Relaxed structures: I4/mmm La2O2Te(101) on Pnma SnSe(100)

2 cells of La2O2Te(101) on 3 of SnSe(100), with [010] along [010]; the film is strained by +0.9% and +0.0% in the plane and +0.0% along its normal. The learned potential PET-MAD placed the film on the substrate, for up to three pairs of terminations. DFT then relaxed up to 6 Å on each side of the interface, with the rest of the substrate held and the rest of the film rigid, and the same atoms of each slab alone.

The interface (20 La, 20 O, 24 Se, 24 Sn and 10 Te atoms), relaxed in r2SCAN+rVV10:
98
Lattice="4.1122 0 0 0 13.8242 0 0 0 53.76" pbc="T T F"
Sn 3.068 4.126 6.51
Sn 3.068 8.734 6.51
Sn 3.068 13.342 6.51
Se 1.012 2.27 6.815
Se 1.012 6.878 6.815
Se 1.012 11.486 6.815
Se 3.067 4.575 9.212
Se 3.067 9.184 9.212
Se 3.067 13.792 9.212
Sn 1.01 1.81 9.515
Sn 1.01 6.418 9.515
Sn 1.01 11.026 9.515
Sn 3.084 2.869 12.274
Sn 3.084 7.477 12.274
Sn 3.084 12.085 12.274
Se 1.028 0.089 12.61
Se 1.028 4.697 12.61
Se 1.028 9.305 12.61
Se 3.084 2.393 14.999
Se 3.084 7.001 14.999
Se 3.084 11.609 14.999
Sn 1.028 0.565 15.334
Sn 1.028 5.173 15.334
Sn 1.028 9.781 15.334
Sn 3.084 4.043 18.017
Sn 3.084 8.651 18.017
Sn 3.084 13.259 18.017
Se 1.028 2.216 18.353
Se 1.028 6.824 18.353
Se 1.028 11.432 18.353
Se 3.084 4.519 20.742
Se 3.084 9.128 20.742
Se 3.084 13.736 20.742
Sn 1.028 1.739 21.077
Sn 1.028 6.347 21.077
Sn 1.028 10.955 21.077
Sn 3.085 2.958 23.572
Sn 3.086 11.772 23.907
Se 1.03 13.736 23.88
Se 1.028 4.729 24.041
Sn 3.085 7.654 24.019
Se 1.028 9.414 24.532
Sn 1.031 0.556 26.4
Se 3.087 2.418 26.351
Se 3.087 6.73 26.625
Se 3.087 11.954 26.749
Sn 1.03 4.768 26.802
Sn 1.03 10.4 27.708
La 3.088 0.633 29.223
La 1.033 7.407 29.267
O 1.032 1.601 29.527
O 3.088 8.519 29.536
Te 1.032 11.853 30.316
Te 3.088 4.953 30.427
O 3.088 1.203 31.443
O 1.032 8.113 31.46
La 1.032 2.409 31.7
La 3.088 9.26 31.719
La 1.033 6.355 33.047
La 3.088 13.3 33.058
O 1.032 0.609 33.375
O 3.088 7.531 33.395
Te 3.089 3.785 34.356
Te 1.033 10.697 34.356
O 3.089 0.018 35.338
O 1.033 6.93 35.338
La 1.032 1.158 35.699
La 3.088 8.07 35.699
La 1.033 5.17 36.937
La 3.089 12.082 36.937
O 3.088 6.307 37.302
O 1.032 13.219 37.302
Te 3.089 2.54 38.278
Te 1.033 9.452 38.278
O 1.033 5.684 39.26
O 3.089 12.596 39.26
La 3.088 6.824 39.621
La 1.032 13.737 39.621
La 1.033 3.924 40.859
La 3.089 10.836 40.859
O 3.088 5.062 41.224
O 1.032 11.974 41.224
Te 3.089 1.294 42.2
Te 1.033 8.206 42.2
O 1.034 4.457 43.171
O 3.09 11.369 43.171
La 3.088 5.651 43.47
La 1.032 12.563 43.47
La 1.035 2.72 44.848
La 3.091 9.632 44.848
O 3.091 3.895 45.099
O 1.035 10.807 45.099
Te 3.09 0.185 46.133
Te 1.034 7.097 46.133
O 1.036 3.633 47.061
O 3.092 10.545 47.061
La 3.09 4.64 47.195
La 1.034 11.552 47.195

The strained slab of I4/mmm La2O2Te(101) alone (20 La, 20 O and 10 Te atoms), relaxed in r2SCAN+rVV10:
50
Lattice="4.1122 0 0 0 13.8242 0 0 0 32" pbc="T T F"
La 3.088 0.462 7.064
La 1.032 7.375 7.064
O 1.032 1.466 7.177
O 3.088 8.379 7.177
Te 3.088 4.956 8.164
Te 1.032 11.868 8.164
O 3.088 1.225 9.154
O 1.032 8.137 9.154
La 1.032 2.396 9.396
La 3.088 9.308 9.398
La 1.032 6.374 10.783
La 3.088 13.286 10.783
O 1.032 0.66 11.097
O 3.088 7.572 11.097
Te 3.088 3.805 12.076
Te 1.032 10.717 12.076
O 3.088 0.038 13.058
O 1.032 6.95 13.058
La 1.031 1.178 13.419
La 3.087 8.09 13.419
La 1.032 5.19 14.657
La 3.088 12.102 14.657
O 3.088 6.327 15.022
O 1.032 13.239 15.022
Te 3.088 2.56 15.998
Te 1.032 9.472 15.998
O 1.032 5.704 16.98
O 3.088 12.616 16.98
La 3.087 6.845 17.341
La 1.031 13.757 17.341
La 1.032 3.944 18.579
La 3.088 10.856 18.579
O 3.088 5.082 18.944
O 1.032 11.994 18.944
Te 3.088 1.314 19.92
Te 1.032 8.226 19.92
O 1.034 4.477 20.891
O 3.09 11.389 20.891
La 3.087 5.671 21.19
La 1.031 12.584 21.19
La 1.035 2.74 22.568
La 3.091 9.652 22.568
O 3.09 3.915 22.819
O 1.034 10.827 22.819
Te 3.09 0.205 23.853
Te 1.034 7.117 23.853
O 1.035 3.653 24.781
O 3.091 10.566 24.781
La 3.09 4.66 24.915
La 1.034 11.573 24.915
